Relaxed point defects in Bi3NiGe2Sb3O18 (P321)

Each is one defect in a periodic cell, named by the atoms that it adds and removes. Nearby atoms may have rearranged, and its site needn't be the most stable one. Unless it was free, the lattice is the bulk crystal's, which may come from another functional.

One O vacancy (Bi9Ge6Ni3O53Sb9, charge +2), loosely relaxed in r2SCAN:
80
Lattice="8.8612 0 -5.0072 -4.4306 7.674 -5.0072 4.4306 7.674 5.0072" pbc="T T T"
Ni 4.423 7.672 -7.507
O 4.267 6.129 -6.467
O 5.857 3.255 -6.441
O 7.561 6.002 -6.444
O 5.824 8.321 -6.43
O 3.151 8.542 -6.428
O -0.173 8.647 -6.432
Bi 5.81 5.162 -5.072
Bi 1.483 7.618 -4.996
Bi 5.888 10.184 -4.994
O 7.522 4.096 -3.712
O 5.857 12.218 -3.689
O 8.764 1.541 -3.558
O 5.842 1.806 -3.603
O 4.28 4.09 -3.576
O 1.454 4.509 -3.588
O -0.172 6.681 -3.583
O 8.671 6.7 -3.638
O 3.189 6.794 -3.552
O -3.049 6.971 -3.564
O -1.284 9.313 -3.581
O 7.559 9.351 -3.591
O 1.455 9.5 -3.585
O 3.169 11.821 -3.628
O 8.704 11.824 -3.604
O 7.54 14.533 -3.56
O 5.867 6.942 -3.482
O 4.382 9.198 -3.546
Ge 8.673 5.073 -2.71
Ge 4.387 2.539 -2.494
Sb 7.395 2.488 -2.51
Ge 0.016 5.121 -2.497
Sb 2.979 5.138 -2.49
Ni 4.467 7.649 -2.463
Sb -1.522 7.655 -2.508
Sb 7.386 7.72 -2.491
Ge 0.04 10.166 -2.528
Sb 2.994 10.179 -2.522
Ge 8.855 10.275 -2.512
Ge 4.409 12.788 -2.541
Sb 7.364 12.828 -2.547
O 5.871 3.194 -1.478
O 8.706 3.603 -1.505
O 1.453 10.847 -1.457
O -1.239 11.182 -1.481
O 4.311 11.218 -1.473
O 7.551 11.182 -1.452
O 5.826 13.457 -1.48
O 1.392 0.686 -1.368
O -0.117 3.549 -1.438
O 3.136 3.47 -1.415
O 1.437 5.791 -1.408
O 4.325 6.103 -1.398
O 7.783 6.057 -1.418
O 5.866 8.309 -1.375
O 3.171 8.538 -1.43
O 11.984 8.615 -1.352
O -0.181 8.652 -1.411
O 8.717 8.716 -1.426
O 3.129 13.673 -1.442
O -0.219 13.826 -1.326
Bi 1.457 2.498 -0.058
Bi 1.477 7.727 -0.052
Bi 6.009 5.151 -0.034
Bi 5.89 10.254 0.006
Bi 1.524 12.756 0.048
Bi 10.317 7.747 0.107
O 4.391 4.087 1.32
O 8.626 6.691 1.389
O 7.535 9.306 1.437
O 1.42 9.597 1.431
O 3.182 11.853 1.409
O 5.752 6.94 1.544
O 4.322 9.217 1.498
O 1.462 4.657 1.635
O 3.061 6.873 1.585
Sb 3.185 5.105 2.402
Sb 7.321 7.661 2.524
Sb 2.957 10.226 2.519
Ni 4.384 7.707 2.602

One O vacancy (Bi9Ge6Ni3O53Sb9, charge +1, atomic moments summing to 1 μB), loosely relaxed in r2SCAN:
80
Lattice="8.8612 0 -5.0072 -4.4306 7.674 -5.0072 4.4306 7.674 5.0072" pbc="T T T"
Ni 4.428 7.666 -7.5
O 5.829 3.322 -6.464
O 4.268 6.12 -6.462
O -0.154 8.627 -6.453
O 7.572 6.016 -6.442
O 5.829 8.314 -6.418
O 3.152 8.529 -6.431
Bi 5.816 5.167 -5.073
Bi 1.469 7.63 -5.015
Bi 5.884 10.192 -5
O 7.514 4.092 -3.707
O 5.856 12.201 -3.672
O 5.851 1.791 -3.641
O 4.284 4.09 -3.586
O 1.456 4.51 -3.587
O -0.166 6.688 -3.585
O 8.663 6.687 -3.642
O 3.192 6.794 -3.55
O -3.043 6.969 -3.553
O 4.378 9.207 -3.551
O -1.285 9.318 -3.591
O 7.556 9.348 -3.596
O 1.454 9.508 -3.582
O 3.175 11.825 -3.612
O 8.685 11.826 -3.62
O 7.549 14.529 -3.559
O 8.786 1.537 -3.541
O 5.871 6.943 -3.473
O 10.298 4.606 -3.357
Ge 8.666 5.062 -2.7
Ge 4.398 2.52 -2.513
Sb 7.385 2.471 -2.523
Ge 0.019 5.127 -2.499
Sb 2.986 5.134 -2.49
Sb -1.515 7.665 -2.508
Ni 4.469 7.651 -2.462
Sb 7.396 7.722 -2.489
Ge 0.033 10.176 -2.528
Sb 2.993 10.183 -2.516
Ge 8.846 10.287 -2.516
Ge 4.414 12.792 -2.527
Sb 7.362 12.826 -2.543
O 5.864 3.156 -1.502
O 8.675 3.593 -1.49
O 1.451 10.854 -1.456
O -1.242 11.19 -1.485
O 4.311 11.212 -1.462
O 7.534 11.175 -1.457
O 5.837 13.447 -1.457
O 1.442 0.678 -1.357
O 3.14 3.457 -1.431
O -0.118 3.571 -1.433
O 1.446 5.794 -1.41
O 4.327 6.107 -1.394
O 7.804 6.069 -1.406
O 5.871 8.315 -1.38
O 3.172 8.539 -1.428
O -0.187 8.665 -1.418
O 8.724 8.727 -1.432
O 3.131 13.664 -1.423
O 11.926 8.703 -1.258
O -0.237 13.831 -1.343
Bi 1.468 2.459 -0.094
Bi 6.027 5.199 0.016
Bi 1.494 7.719 -0.024
Bi 10.37 7.752 0.041
Bi 5.869 10.23 0.04
Bi 1.515 12.772 0.033
O 4.384 4.093 1.322
O 8.672 6.683 1.424
O 7.544 9.3 1.425
O 1.415 9.606 1.442
O 3.173 11.863 1.416
O 5.832 6.905 1.461
O 4.298 9.226 1.516
O 2.987 6.847 1.552
Sb 3.16 5.115 2.387
Sb 7.318 7.641 2.506
Sb 2.944 10.234 2.549
Ni 4.356 7.704 2.599

One Ni vacancy (Bi9Ge6Ni2O54Sb9, charge -2, atomic moments summing to 1.8 μB), loosely relaxed in r2SCAN:
80
Lattice="8.8612 0 -5.0072 -4.4306 7.674 -5.0072 4.4306 7.674 5.0072" pbc="T T T"
O 5.865 3.168 -6.413
O 1.44 5.83 -6.448
O 7.518 6.003 -6.445
O -0.187 8.68 -6.409
O 4.346 11.181 -6.426
O 7.606 11.17 -6.4
O 4.309 5.979 -6.233
O 5.954 8.435 -6.243
O 3.03 8.625 -6.224
Bi 5.855 5.105 -5.031
Bi 1.494 7.716 -5.031
Bi 5.938 10.198 -5.023
O 7.507 14.344 -3.753
O 8.666 1.655 -3.738
O -2.906 7.008 -3.74
O 4.273 4.129 -3.619
O 1.429 4.49 -3.597
O 8.687 6.665 -3.597
O 3.118 6.829 -3.551
O 4.359 9.237 -3.55
O 7.569 9.315 -3.625
O 1.435 9.567 -3.607
O 3.174 11.86 -3.597
O 5.852 1.847 -3.524
O 7.574 4.167 -3.505
O -0.155 6.718 -3.511
O 5.818 6.957 -3.549
O -1.325 9.356 -3.54
O 8.768 11.816 -3.539
O 5.898 12.126 -3.533
Sb 7.449 2.415 -2.47
Ge 4.449 2.581 -2.491
Ge -0.02 5.139 -2.506
Sb 2.955 5.145 -2.514
Ge 8.859 5.088 -2.499
Sb -1.63 7.69 -2.487
Ni 4.431 7.675 -2.504
Sb 7.356 7.66 -2.517
Ge 0.003 10.204 -2.491
Sb 2.977 10.215 -2.514
Ge 8.832 10.236 -2.498
Ge 4.461 12.792 -2.511
Sb 7.479 12.916 -2.483
O 5.886 3.255 -1.458
O 3.143 8.548 -1.453
O -0.134 8.629 -1.456
O 7.532 11.144 -1.467
O 3.186 3.519 -1.435
O -0.155 3.552 -1.448
O 1.419 5.771 -1.412
O 10.294 5.775 -1.44
O 7.584 6.015 -1.416
O 4.313 6.124 -1.45
O 5.833 8.349 -1.449
O 8.645 8.676 -1.445
O 1.453 10.839 -1.439
O 4.295 11.228 -1.419
O 3.156 13.7 -1.444
Bi 5.902 5.093 -0.032
Bi 1.454 7.69 -0.033
Bi 5.938 10.241 -0.034
Bi 1.372 2.493 0.072
Bi 10.448 7.634 0.07
Bi 1.475 12.915 0.07
O 4.299 4.109 1.441
O 1.446 4.458 1.428
O 8.712 6.688 1.416
O 3.149 6.779 1.4
O 5.853 7.002 1.4
O 4.302 9.236 1.398
O 7.587 9.341 1.432
O 1.405 9.561 1.434
O 3.138 11.871 1.417
Sb 2.977 5.14 2.499
Ni 4.436 7.676 2.451
Sb 7.361 7.68 2.49
Sb 2.958 10.201 2.488
O 4.351 6.135 3.518
O 5.814 8.368 3.514
O 3.142 8.516 3.511

One Ni vacancy (Bi9Ge6Ni2O54Sb9, charge -1, atomic moments summing to 0.9 μB), loosely relaxed in r2SCAN:
80
Lattice="8.8612 0 -5.0072 -4.4306 7.674 -5.0072 4.4306 7.674 5.0072" pbc="T T T"
O 7.512 6.005 -6.468
O 5.866 3.169 -6.408
O 1.444 5.854 -6.436
O -0.174 8.67 -6.393
O 4.349 11.167 -6.418
O 7.605 11.17 -6.397
O 4.347 5.984 -6.24
O 5.947 8.452 -6.228
O 3.008 8.594 -6.205
Bi 5.867 5.095 -5.028
Bi 1.474 7.713 -5.014
Bi 5.952 10.213 -5.015
O -2.914 7.007 -3.753
O 8.697 1.635 -3.702
O 7.5 14.37 -3.733
O 4.284 4.128 -3.616
O 1.428 4.487 -3.614
O 8.689 6.657 -3.602
O 3.106 6.827 -3.579
O 5.82 6.953 -3.564
O 4.362 9.244 -3.57
O 7.565 9.322 -3.627
O 1.429 9.547 -3.61
O 3.174 11.864 -3.596
O 5.859 1.835 -3.517
O 7.591 4.137 -3.514
O -0.152 6.734 -3.528
O -1.341 9.362 -3.548
O 8.768 11.826 -3.536
O 5.907 12.132 -3.513
Sb 7.449 2.398 -2.451
Ge 4.457 2.579 -2.485
Ge -0.018 5.139 -2.52
Sb 2.952 5.141 -2.525
Ge 8.86 5.08 -2.499
Sb -1.652 7.7 -2.486
Ni 4.428 7.676 -2.527
Sb 7.356 7.654 -2.527
Ge -0.004 10.203 -2.494
Sb 2.982 10.214 -2.521
Ge 8.83 10.241 -2.496
Ge 4.458 12.793 -2.503
Sb 7.494 12.932 -2.469
O 5.89 3.253 -1.453
O -0.154 3.557 -1.456
O 4.306 6.131 -1.47
O 5.826 8.342 -1.466
O 3.142 8.545 -1.471
O -0.144 8.629 -1.467
O 1.455 10.841 -1.453
O 7.536 11.156 -1.459
O 3.18 3.515 -1.437
O 1.415 5.774 -1.43
O 10.292 5.768 -1.439
O 7.58 6.005 -1.426
O 8.634 8.679 -1.445
O 4.299 11.227 -1.416
O 3.154 13.696 -1.433
Bi 5.899 5.106 -0.033
Bi 1.455 7.689 -0.037
Bi 5.939 10.228 -0.038
Bi 1.371 2.509 0.064
Bi 10.434 7.63 0.064
Bi 1.475 12.905 0.064
O 4.299 4.107 1.444
O 1.451 4.456 1.428
O 8.71 6.689 1.428
O 3.154 6.785 1.407
O 5.853 7.008 1.41
O 4.302 9.235 1.4
O 1.4 9.563 1.436
O 3.135 11.874 1.411
O 7.591 9.343 1.45
Sb 2.981 5.143 2.499
Ni 4.438 7.681 2.462
Sb 7.359 7.68 2.501
Sb 2.955 10.203 2.487
O 4.349 6.138 3.532
O 5.816 8.371 3.529
O 3.143 8.524 3.522

One Ni vacancy (Bi9Ge6Ni2O54Sb9, charge -3, atomic moments summing to 0.9 μB), loosely relaxed in r2SCAN:
80
Lattice="8.8612 0 -5.0072 -4.4306 7.674 -5.0072 4.4306 7.674 5.0072" pbc="T T T"
O 1.437 5.841 -6.439
O 7.523 5.995 -6.446
O -0.187 8.685 -6.413
O 4.331 11.195 -6.43
O 4.297 5.974 -6.254
O 5.991 8.393 -6.219
O 3.019 8.664 -6.219
Bi 5.842 5.125 -5.047
Bi 1.51 7.722 -5.043
Bi 5.937 10.177 -5.044
O -2.878 7.026 -3.778
O 7.514 14.318 -3.781
O 8.666 1.669 -3.735
O 4.263 4.132 -3.623
O 1.429 4.493 -3.594
O 8.689 6.667 -3.592
O 7.578 9.304 -3.621
O 1.443 9.575 -3.62
O 3.174 11.86 -3.587
O 5.848 1.853 -3.525
O 7.562 4.185 -3.507
O -0.142 6.719 -3.5
O 3.117 6.834 -3.537
O 5.814 6.955 -3.525
O 4.363 9.231 -3.526
O -1.318 9.355 -3.537
O 8.755 11.802 -3.539
O 5.885 12.101 -3.48
Sb 7.447 2.434 -2.479
Ge 4.446 2.587 -2.496
Ge -0.02 5.14 -2.505
Sb 2.955 5.144 -2.511
Ge 8.852 5.085 -2.503
Sb -1.63 7.682 -2.489
Ni 4.431 7.673 -2.483
Sb 7.359 7.663 -2.511
Ge 0.011 10.201 -2.498
Sb 2.977 10.212 -2.509
Ge 8.827 10.233 -2.492
Ge 4.461 12.792 -2.499
Sb 7.467 12.913 -2.491
O 5.873 3.278 -1.469
O -0.116 8.625 -1.467
O 7.535 11.141 -1.454
O -0.154 3.549 -1.448
O 3.178 3.515 -1.442
O 1.421 5.766 -1.404
O 10.297 5.77 -1.446
O 7.589 6.023 -1.408
O 4.31 6.117 -1.435
O 5.838 8.347 -1.432
O 3.136 8.547 -1.438
O 8.644 8.676 -1.434
O 1.453 10.83 -1.444
O 10.296 10.841 -1.409
O -1.243 11.171 -1.409
O 4.275 11.233 -1.395
O 3.152 13.706 -1.446
Bi 5.909 5.087 -0.034
Bi 1.444 7.696 -0.038
Bi 5.941 10.247 -0.041
Bi 1.365 2.479 0.082
Bi 10.464 7.624 0.077
Bi 1.464 12.924 0.079
O 4.3 4.109 1.424
O 1.444 4.457 1.422
O 8.714 6.688 1.418
O 3.144 6.778 1.393
O 5.855 7.004 1.392
O 4.297 9.239 1.393
O 7.586 9.341 1.427
O 1.406 9.559 1.436
O 3.14 11.87 1.418
Ni 4.435 7.676 2.441
Sb 2.979 5.137 2.487
Sb 7.362 7.683 2.486
Sb 2.958 10.202 2.489
O 4.354 6.133 3.5
O 5.811 8.372 3.499
O 3.143 8.513 3.506

One Bi vacancy (Bi8Ge6Ni3O54Sb9, charge -3), loosely relaxed in r2SCAN:
80
Lattice="8.8612 0 -5.0072 -4.4306 7.674 -5.0072 4.4306 7.674 5.0072" pbc="T T T"
Ni 4.447 7.689 -7.541
O 4.365 6.112 -6.494
O 5.855 8.334 -6.486
O 3.223 8.54 -6.467
O 5.879 3.203 -6.421
O 7.542 6.006 -6.392
O 4.296 11.224 -6.433
O 7.595 11.167 -6.427
Bi 5.875 5.155 -5.007
Bi 5.877 10.201 -5.012
O 8.76 1.565 -3.604
O 5.836 1.88 -3.575
O 4.264 4.106 -3.59
O 7.579 4.16 -3.571
O -0.222 6.612 -3.575
O 8.692 6.678 -3.582
O -3.019 6.995 -3.611
O 7.581 9.326 -3.572
O 1.394 9.629 -3.583
O 3.189 11.84 -3.625
O 8.713 11.814 -3.562
O 5.891 12.126 -3.647
O 7.573 14.482 -3.582
O 1.437 4.439 -3.531
O 3.232 6.823 -3.546
O 5.862 6.993 -3.535
O 4.378 9.225 -3.527
O -1.327 9.356 -3.546
Sb -1.481 7.645 -2.551
Sb 2.932 10.165 -2.558
Sb 7.388 2.488 -2.475
Ge 4.391 2.557 -2.488
Ge -0.01 5.129 -2.51
Ge 8.849 5.099 -2.512
Sb 2.967 5.195 -2.533
Ni 4.458 7.661 -2.475
Sb 7.377 7.683 -2.476
Ge 0.017 10.224 -2.52
Ge 8.863 10.251 -2.503
Ge 4.441 12.763 -2.504
Sb 7.368 12.84 -2.479
O 5.861 3.247 -1.463
O 4.24 11.18 -1.457
O 5.824 13.362 -1.452
O 3.088 13.657 -1.493
O 4.154 1.065 -1.431
O -0.143 3.547 -1.418
O 3.15 3.557 -1.416
O 1.421 5.797 -1.408
O 10.278 5.786 -1.434
O 7.581 6.015 -1.422
O 4.344 6.117 -1.407
O 5.88 8.366 -1.395
O 3.151 8.525 -1.435
O 11.991 8.527 -1.436
O -0.182 8.656 -1.416
O 8.728 8.669 -1.424
O 1.445 10.862 -1.387
O 7.599 11.154 -1.413
O -0.113 13.79 -1.434
Bi 1.477 7.682 -0.053
Bi 1.521 2.534 -0.009
Bi 5.905 5.084 0.008
Bi 5.896 10.263 -0.011
Bi 1.517 12.794 0
Bi 10.342 7.673 0.062
O 4.272 4.152 1.425
O 1.438 4.469 1.424
O 8.684 6.678 1.397
O 3.127 6.801 1.442
O 4.319 9.215 1.448
O 7.529 9.332 1.367
O 1.426 9.567 1.443
O 3.157 11.817 1.419
O 5.828 6.985 1.451
Sb 2.959 5.144 2.513
Ni 4.426 7.665 2.504
Sb 7.369 7.687 2.509
Sb 2.972 10.194 2.52
O 5.807 8.351 3.555

One Sb vacancy (Bi9Ge6Ni3O54Sb8, charge -5), loosely relaxed in r2SCAN:
80
Lattice="8.8612 0 -5.0072 -4.4306 7.674 -5.0072 4.4306 7.674 5.0072" pbc="T T T"
Ni 4.461 7.665 -7.515
O 4.309 6.093 -6.492
O 7.542 11.172 -6.467
O 5.888 3.223 -6.42
O 5.762 8.269 -6.403
O 3.126 8.544 -6.44
O 4.319 11.207 -6.415
O 7.661 5.964 -6.307
Bi 6.053 5.303 -5.202
Bi 5.923 9.957 -5.203
Bi 1.309 7.602 -4.853
O -0.123 6.568 -3.728
O -1.206 9.422 -3.701
O 5.862 1.884 -3.573
O 4.291 4.112 -3.577
O 1.472 4.427 -3.588
O 8.658 6.678 -3.552
O 3.141 6.805 -3.56
O -3.112 6.993 -3.613
O 1.426 9.521 -3.569
O 8.729 11.795 -3.584
O 3.151 11.854 -3.605
O 5.857 12.149 -3.598
O 7.527 14.458 -3.602
O 8.766 1.551 -3.546
O 7.59 4.172 -3.538
O 5.834 7.028 -3.527
O 4.318 9.242 -3.512
O 7.595 9.305 -3.535
Sb 7.409 2.504 -2.475
Ge 4.432 2.578 -2.516
Sb 2.969 5.12 -2.518
Ge 8.864 5.105 -2.497
Ge -0.08 5.243 -2.505
Ni 4.418 7.685 -2.477
Sb 7.353 7.677 -2.453
Ge -0.077 10.089 -2.471
Sb 2.92 10.217 -2.487
Ge 8.879 10.234 -2.493
Ge 4.442 12.777 -2.536
Sb 7.377 12.812 -2.537
O 1.433 0.674 -1.467
O 4.256 0.996 -1.472
O -0.081 3.545 -1.496
O 1.451 5.817 -1.478
O 1.415 10.902 -1.47
O 3.162 13.706 -1.492
O 5.873 3.199 -1.419
O 3.181 3.492 -1.4
O 10.293 5.803 -1.436
O 7.586 6.016 -1.394
O 4.321 6.103 -1.439
O 5.823 8.35 -1.391
O 3.107 8.546 -1.422
O 8.691 8.675 -1.375
O 4.276 11.227 -1.433
O 7.585 11.16 -1.436
O 5.852 13.43 -1.434
O -0.18 8.754 -1.257
Bi 1.27 7.735 -0.157
Bi 5.845 5.091 0.032
Bi 10.396 7.661 0.006
Bi 5.885 10.291 0.032
Bi 1.618 2.419 0.162
Bi 1.498 13.007 0.173
O 4.331 4.177 1.434
O 1.447 4.488 1.428
O 8.702 6.693 1.372
O 5.828 6.984 1.419
O 4.327 9.231 1.416
O 7.566 9.332 1.393
O 3.13 11.858 1.407
O 3.141 6.823 1.453
O 1.441 9.548 1.485
Sb 2.992 5.153 2.49
Ni 4.432 7.672 2.495
Sb 7.362 7.676 2.468
Sb 3.01 10.233 2.514
O 4.311 6.149 3.579
O 3.161 8.55 3.567

One Sb vacancy (Bi9Ge6Ni3O54Sb8, charge -4, atomic moments summing to 0.8 μB), loosely relaxed in r2SCAN:
80
Lattice="8.8612 0 -5.0072 -4.4306 7.674 -5.0072 4.4306 7.674 5.0072" pbc="T T T"
Ni 4.451 7.685 -7.484
O 1.436 5.786 -6.453
O 4.318 6.093 -6.48
O 3.129 8.531 -6.464
O 5.89 3.217 -6.429
O 7.596 5.964 -6.401
O 5.753 8.29 -6.375
O 4.324 11.204 -6.415
O 7.555 11.196 -6.445
Bi 6.051 5.286 -5.191
Bi 5.933 9.987 -5.177
Bi 1.305 7.61 -4.851
O -0.157 6.557 -3.768
O -1.26 9.429 -3.669
O 5.866 1.877 -3.566
O 4.288 4.104 -3.571
O 7.608 4.167 -3.552
O 1.471 4.428 -3.612
O 8.637 6.671 -3.566
O 3.127 6.806 -3.559
O -3.113 6.981 -3.562
O 8.753 11.792 -3.591
O 3.154 11.858 -3.599
O 5.872 12.161 -3.599
O 7.589 14.438 -3.642
O 8.788 1.558 -3.532
O 5.819 7.024 -3.525
O 4.305 9.238 -3.52
O 7.592 9.303 -3.528
O 1.409 9.547 -3.522
Sb 7.408 2.518 -2.482
Ge 4.436 2.577 -2.506
Sb 2.967 5.117 -2.527
Ge 8.861 5.109 -2.495
Ge -0.091 5.229 -2.538
Ni 4.407 7.683 -2.478
Sb 7.341 7.671 -2.454
Ge -0.096 10.116 -2.473
Sb 2.943 10.225 -2.481
Ge 8.879 10.227 -2.493
Ge 4.458 12.778 -2.538
Sb 7.392 12.811 -2.54
O 4.251 0.993 -1.452
O -0.112 3.558 -1.535
O 1.423 5.816 -1.508
O 3.152 13.68 -1.477
O 1.437 0.66 -1.426
O 5.88 3.189 -1.404
O 3.184 3.499 -1.392
O 10.289 5.812 -1.435
O 7.579 6.01 -1.395
O 4.302 6.109 -1.434
O 5.811 8.343 -1.396
O 12.025 8.547 -1.427
O 3.1 8.557 -1.418
O 8.687 8.667 -1.376
O 1.451 10.962 -1.428
O 4.296 11.235 -1.429
O 7.593 11.165 -1.438
O -0.103 13.815 -1.413
O -0.147 8.799 -1.244
Bi 1.281 7.724 -0.152
Bi 5.845 5.102 0.022
Bi 10.385 7.665 0.004
Bi 5.905 10.276 0.032
Bi 1.547 12.817 0.031
Bi 1.615 2.48 0.149
O 3.108 11.834 1.347
O 4.327 4.177 1.445
O 1.453 4.503 1.433
O 8.698 6.695 1.396
O 5.833 6.98 1.439
O 4.341 9.222 1.431
O 7.568 9.328 1.411
O 3.16 6.829 1.466
O 1.436 9.538 1.473
Sb 2.991 5.17 2.498
Ni 4.443 7.672 2.515
Sb 7.357 7.676 2.488
Sb 2.995 10.212 2.502

One Ge vacancy (Bi9Ge5Ni3O54Sb9, charge -2, atomic moments summing to 1.8 μB), relaxed in r2SCAN:
80
Lattice="8.8612 0 -5.0072 -4.4306 7.674 -5.0072 4.4306 7.674 5.0072" pbc="T T T"
Ni 4.419 7.68 -7.51
O 4.3 6.128 -6.455
O 3.12 8.548 -6.479
O 1.428 5.783 -6.445
O 5.833 8.333 -6.433
O -0.159 8.677 -6.416
O 7.525 11.138 -6.43
O 4.31 11.098 -6.219
Bi 1.527 7.696 -5.044
Bi 5.864 10.211 -5.037
Bi 6.047 5.071 -4.922
O 7.558 4.053 -3.763
O 8.591 6.777 -3.788
O 4.319 4.133 -3.582
O 1.464 4.487 -3.643
O -0.179 6.696 -3.649
O 3.15 6.816 -3.568
O -3.044 6.994 -3.57
O 4.315 9.225 -3.589
O -1.308 9.347 -3.588
O 1.415 9.576 -3.583
O 8.708 11.784 -3.595
O 3.121 11.881 -3.561
O 5.87 12.112 -3.562
O 7.579 14.475 -3.588
O 8.799 1.575 -3.531
O 5.892 1.884 -3.516
O 5.823 6.942 -3.534
O 7.532 9.314 -3.512
Ge 0.004 5.115 -2.58
Ge 4.468 2.564 -2.503
Sb 7.49 2.639 -2.477
Sb 2.974 5.145 -2.526
Sb 7.404 7.534 -2.488
Sb -1.508 7.675 -2.532
Ni 4.444 7.684 -2.503
Sb 2.954 10.2 -2.499
Ge 8.847 10.206 -2.508
Ge -0.02 10.254 -2.502
Ge 4.428 12.79 -2.51
Sb 7.411 12.809 -2.501
O -0.125 3.556 -1.496
O 1.413 5.785 -1.494
O -1.283 6.003 -1.506
O 5.853 8.367 -1.471
O 10.304 10.856 -1.451
O -0.112 13.773 -1.463
O 1.405 0.672 -1.445
O 5.893 3.249 -1.412
O 3.171 3.497 -1.441
O 4.305 6.136 -1.428
O 3.159 8.558 -1.446
O 8.736 8.621 -1.439
O 12.016 8.553 -1.429
O -0.179 8.666 -1.447
O 1.429 10.865 -1.406
O 4.292 11.219 -1.439
O 7.596 11.153 -1.409
O 3.142 13.697 -1.432
O 10.393 5.852 -1.217
O 7.471 6.068 -1.218
Bi 5.916 5.171 -0.033
Bi 10.372 7.644 -0.029
Bi 5.903 10.176 -0.038
Bi 1.435 12.823 -0.038
Bi 1.446 2.699 0.084
Bi 1.372 7.583 0.084
O 1.561 4.512 1.24
O 8.722 6.698 1.446
O 5.834 6.997 1.433
O 4.325 9.211 1.439
O 7.598 9.326 1.415
O 1.415 9.541 1.418
O 3.158 11.839 1.363
O 4.298 4.163 1.508
O 3.103 6.833 1.475
Sb 2.827 5.162 2.524
Ni 4.429 7.661 2.51
Sb 7.359 7.691 2.51
Sb 2.967 10.199 2.478

One Ge vacancy (Bi9Ge5Ni3O54Sb9, charge -1, atomic moments summing to 2.7 μB), loosely relaxed in r2SCAN:
80
Lattice="8.8612 0 -5.0072 -4.4306 7.674 -5.0072 4.4306 7.674 5.0072" pbc="T T T"
Ni 4.428 7.686 -7.508
O 7.555 5.988 -6.48
O 3.124 8.559 -6.486
O 5.877 3.193 -6.434
O 1.431 5.783 -6.444
O 4.308 6.137 -6.432
O 5.833 8.344 -6.436
O -0.154 8.684 -6.426
O 7.525 11.137 -6.433
O 4.316 11.111 -6.237
Bi 1.525 7.701 -5.049
Bi 5.865 10.216 -5.032
Bi 6.009 5.08 -4.945
O 7.561 4.101 -3.777
O 8.625 6.776 -3.782
O 8.806 1.578 -3.551
O 4.322 4.145 -3.585
O 1.459 4.477 -3.63
O -0.182 6.684 -3.618
O 3.146 6.817 -3.574
O 5.836 6.932 -3.563
O -3.044 6.986 -3.562
O 4.313 9.222 -3.605
O -1.31 9.334 -3.599
O 1.411 9.58 -3.594
O 8.719 11.792 -3.577
O 3.12 11.888 -3.569
O 5.872 12.115 -3.565
O 7.583 14.475 -3.574
O 5.905 1.903 -3.53
O 7.54 9.315 -3.51
Ge 0.006 5.105 -2.557
Ge 4.472 2.564 -2.512
Sb 7.494 2.649 -2.481
Sb 2.966 5.152 -2.525
Sb 7.421 7.531 -2.498
Sb -1.512 7.669 -2.523
Ni 4.448 7.679 -2.521
Sb 2.955 10.202 -2.514
Ge 8.847 10.209 -2.498
Ge -0.024 10.252 -2.51
Ge 4.428 12.794 -2.512
Sb 7.408 12.806 -2.496
O -0.109 3.538 -1.473
O 3.166 3.491 -1.451
O 1.41 5.784 -1.474
O 5.861 8.358 -1.493
O 3.174 8.556 -1.46
O -0.116 13.766 -1.457
O 1.404 0.669 -1.43
O 5.897 3.264 -1.428
O 4.308 6.136 -1.436
O 12.012 8.545 -1.42
O 8.745 8.618 -1.433
O -0.183 8.666 -1.45
O 1.426 10.865 -1.421
O 4.288 11.221 -1.446
O 7.597 11.155 -1.398
O 3.145 13.705 -1.434
O 10.375 5.852 -1.222
O 7.467 6.058 -1.229
Bi 5.914 5.175 -0.032
Bi 10.369 7.641 -0.025
Bi 5.891 10.17 -0.043
Bi 1.442 12.814 -0.041
Bi 1.472 2.661 0.061
Bi 1.382 7.617 0.079
O 1.515 4.462 1.276
O 8.725 6.704 1.442
O 5.831 7.002 1.437
O 4.323 9.205 1.449
O 7.596 9.333 1.412
O 1.418 9.556 1.433
O 3.159 11.836 1.393
O 4.259 4.156 1.483
O 3.1 6.823 1.476
Sb 2.82 5.161 2.535
Ni 4.424 7.655 2.517
Sb 7.36 7.695 2.506
Sb 2.97 10.194 2.494
